Relaxed surfaces of RhEr2K3S6 (C2/m)

Miller indices refer to the conventional cell with roughly a = 6.7 Å, b = 11.5 Å, c = 7.6 Å, beta = 107.1°. A slab's termination, or an adsorbate's site, needn't be the most stable one. Unless it was free, the lattice is the bulk crystal's, which may come from another functional.

A (10-1) slab (8 Er, 12 K, 4 Rh and 24 S atoms), relaxed in r2SCAN:
48
Lattice="8.5318 0 0 0 11.5722 0 0 0 24.8601" pbc="T T F"
S 4.988 0 7.839
K 2.527 5.786 7.761
K 2.494 1.994 7.921
K 2.494 9.579 7.921
S 5.132 4.033 8.018
S 5.132 7.539 8.018
S 8.492 4.002 8.332
S 8.492 7.57 8.332
Er 6.739 1.936 8.379
Rh 6.751 5.786 8.449
Er 6.739 9.636 8.379
S 0.119 0 8.477
S 6.652 5.786 10.755
K 4.225 3.796 10.936
K 4.225 7.776 10.936
K 4.249 0 10.968
Rh 8.523 0 10.999
S 6.804 1.789 10.955
Er 0.048 3.873 11.014
Er 0.048 7.7 11.014
S 6.804 9.783 10.955
S 1.722 1.76 11.118
S 1.722 9.812 11.118
S 1.883 5.786 11.385
S 8.378 0 13.475
S 0.008 4.026 13.742
S 0.008 7.546 13.742
Er 1.682 1.913 13.846
Er 1.682 9.659 13.846
K 6.036 1.99 13.924
S 3.457 3.997 13.905
Rh 1.738 5.786 13.861
K 6.012 5.786 13.892
S 3.457 7.575 13.905
K 6.036 9.582 13.924
S 3.61 0 14.105
Rh 3.511 0 16.411
S 1.61 5.786 16.383
S 1.77 1.784 16.528
Er 3.522 3.85 16.481
Er 3.522 7.722 16.481
S 1.77 9.788 16.528
S 5.13 1.753 16.842
S 5.13 9.819 16.842
K 7.768 3.793 16.939
K 7.768 7.78 16.939
S 5.273 5.786 17.021
K 7.734 0 17.099

A (131) slab (8 Er, 12 K, 4 Rh and 24 S atoms), relaxed in r2SCAN:
48
Lattice="9.3749 0 0 -4.6441 10.5492 0 0 0 24.8413" pbc="T T F"
S 9.325 0.028 7.8
K 7.871 2.85 7.762
K 0.031 6.319 7.93
K 1.599 9.822 7.922
S 1.724 3.647 8.002
S 3.142 6.843 8.055
S 4.791 2.234 8.317
S 6.237 5.495 8.321
Er 2.337 1.084 8.379
Rh 3.921 4.58 8.441
Er 5.471 8.09 8.374
S -1.371 9.08 8.483
S 3.853 4.617 10.744
K 8.593 0.33 10.889
K 0.832 3.896 10.91
S 2.326 0.919 10.956
Er 4.81 2.077 11.001
Er 6.389 5.585 11.007
K 2.456 7.394 11.005
S 5.609 8.213 10.951
Rh -1.468 9.134 11.001
S -0.594 6.823 11.117
S 0.835 10.02 11.114
S 7.268 3.081 11.355
S -1.585 9.192 13.486
S 4.847 2.253 13.727
S 6.277 5.45 13.724
Rh 7.151 3.139 13.84
K 3.227 4.879 13.836
Er -0.707 6.688 13.834
Er 0.873 10.197 13.84
S 8.001 0.805 13.886
S 0.074 4.06 13.89
K 4.851 8.377 13.932
K 1.734 1.394 13.953
S 1.83 7.656 14.097
S 7.054 3.193 16.358
Rh 1.761 7.693 16.4
Er 7.989 0.64 16.462
Er 0.212 4.184 16.468
S -0.554 6.778 16.52
S 0.891 10.039 16.524
S 2.54 5.43 16.786
S 3.958 8.626 16.84
K 4.084 2.451 16.919
K 5.652 5.954 16.911
S 1.002 1.696 17.041
K -2.188 9.423 17.079

A (001) slab (8 Er, 12 K, 4 Rh and 24 S atoms), relaxed in r2SCAN:
48
Lattice="6.6729 0 0 0 11.5722 0 0 0 30.1519" pbc="T T F"
K 1.144 5.713 7.963
K 2.073 0.286 8.133
K 5.528 9.482 8.159
S 6.445 0.083 9.985
S 3.129 5.875 10.046
S 0.073 7.612 10.016
S 3.356 9.889 10.02
S 3.447 1.86 10.057
S 0.089 4.098 10.068
Rh 4.415 0.079 11.412
Er 1.095 2.03 11.422
Er 4.438 3.949 11.384
Rh 1.094 5.863 11.448
Er 4.401 7.755 11.443
Er 1.062 9.714 11.455
S 2.375 0.076 12.823
S 5.45 1.849 12.817
S 2.117 4.094 12.836
S 5.437 9.852 12.828
S 5.697 5.866 12.857
S 2.111 7.666 12.857
K 6.632 0.076 15.066
K 3.305 2.063 15.056
K 6.628 3.881 15.066
K 3.299 5.862 15.086
K 6.626 7.849 15.096
K 3.303 9.668 15.086
S 4.234 0.08 17.295
S 1.148 1.88 17.295
S 4.495 4.066 17.324
S 0.883 5.862 17.329
S 4.482 7.635 17.335
S 1.141 9.88 17.316
Rh 2.164 0.077 18.704
Er 5.53 1.969 18.709
Er 2.196 3.928 18.696
Rh 5.517 5.865 18.74
Er 2.164 7.816 18.73
Er 5.494 9.735 18.768
S 0.13 0.089 20.105
S 3.186 1.826 20.136
S 6.575 4.103 20.132
S 6.485 7.646 20.095
S 3.17 9.884 20.084
S 3.487 5.869 20.167
K 4.404 3.696 21.992
K 1.185 6.072 22.019
K 2.114 11.499 22.189

A (130) slab (16 Er, 24 K, 8 Rh and 48 S atoms), relaxed in r2SCAN:
96
Lattice="7.6351 0 0 1.735 22.3575 0 0 0 28.8631" pbc="T T F"
K 7.127 9.552 7.566
K 1.497 2.76 7.705
K 5.326 17.235 7.661
S 4.595 11.066 8.371
S 7.639 0.08 8.468
S 5.612 7.204 8.729
S 2.689 18.39 8.729
S 6.518 3.906 8.767
S 3.543 15.071 8.75
Er 2.863 12.661 9.588
Er 8.613 20.197 9.649
Er 5.833 1.525 9.708
Er 3.818 8.909 9.68
Rh 1.838 16.4 9.734
Rh 4.8 5.221 9.772
S 7.416 17.786 10.229
S 3.652 3.052 10.306
S 2.758 6.517 10.333
S 8.371 14.218 10.25
S 1.631 10.353 10.397
S 6.453 21.571 10.556
K 6.564 11.724 10.874
K 1.955 0.469 10.98
K 7.609 7.822 10.983
K 5.62 15.341 11.011
K 4.644 19.163 11.002
K 0.89 4.213 11.124
S 2.825 16.663 11.797
S 5.759 5.451 11.855
S 3.774 12.737 12
S 6.773 1.607 12.11
S 4.709 9.337 12.057
S 1.788 20.526 12.085
Rh 2.71 10.634 12.743
Er 1.693 14.369 12.735
Er 3.681 6.912 12.811
Er 8.347 18.102 12.758
Rh 7.449 21.837 12.828
Er 4.654 3.164 12.851
S 8.4 11.949 13.538
S 3.737 0.761 13.623
S 1.666 8.54 13.561
S 6.381 19.746 13.602
S 7.318 15.832 13.774
S 2.672 4.656 13.906
K 4.554 17.15 14.328
K 7.503 5.952 14.403
K 5.532 13.382 14.373
K 0.888 2.185 14.491
K 6.552 9.615 14.461
K 3.602 20.774 14.535
S 3.748 10.911 14.957
S 8.472 22.092 15.089
S 2.683 14.806 15.24
S 5.655 3.618 15.325
S 4.754 7.027 15.302
S 1.774 18.179 15.261
Er 1.767 12.403 16.012
Rh 8.341 16.088 16.035
Er 4.727 1.198 16.128
Rh 3.71 4.933 16.12
Er 2.739 8.655 16.052
Er 7.443 19.823 16.105
S 1.711 6.23 16.806
S 7.282 13.96 16.753
S 6.367 17.398 16.778
S 2.646 2.83 16.863
S 8.296 10.116 17.008
S 5.33 21.261 17.067
K 5.53 11.354 17.739
K 0.8 0.226 17.852
K 6.446 7.745 17.88
K 4.465 15.098 17.883
K 3.511 18.762 17.861
K 7.491 3.843 17.989
S 1.702 16.353 18.307
S 4.789 5.214 18.466
S 3.662 9.05 18.53
S 5.684 1.349 18.613
S 2.768 12.515 18.557
S 8.374 20.138 18.634
Rh 1.62 10.346 19.092
Rh 6.317 21.525 19.129
Er 2.602 6.658 19.183
Er 8.222 14.042 19.155
Er 7.177 17.728 19.215
Er 3.557 2.906 19.275
S 2.877 0.496 20.113
S 0.808 8.364 20.134
S 7.537 11.662 20.096
S 5.467 19.535 20.134
S 6.416 15.487 20.395
S 1.825 4.502 20.492
K 4.923 12.807 21.159
K 2.829 20.69 21.202
K 6.928 6.015 21.297
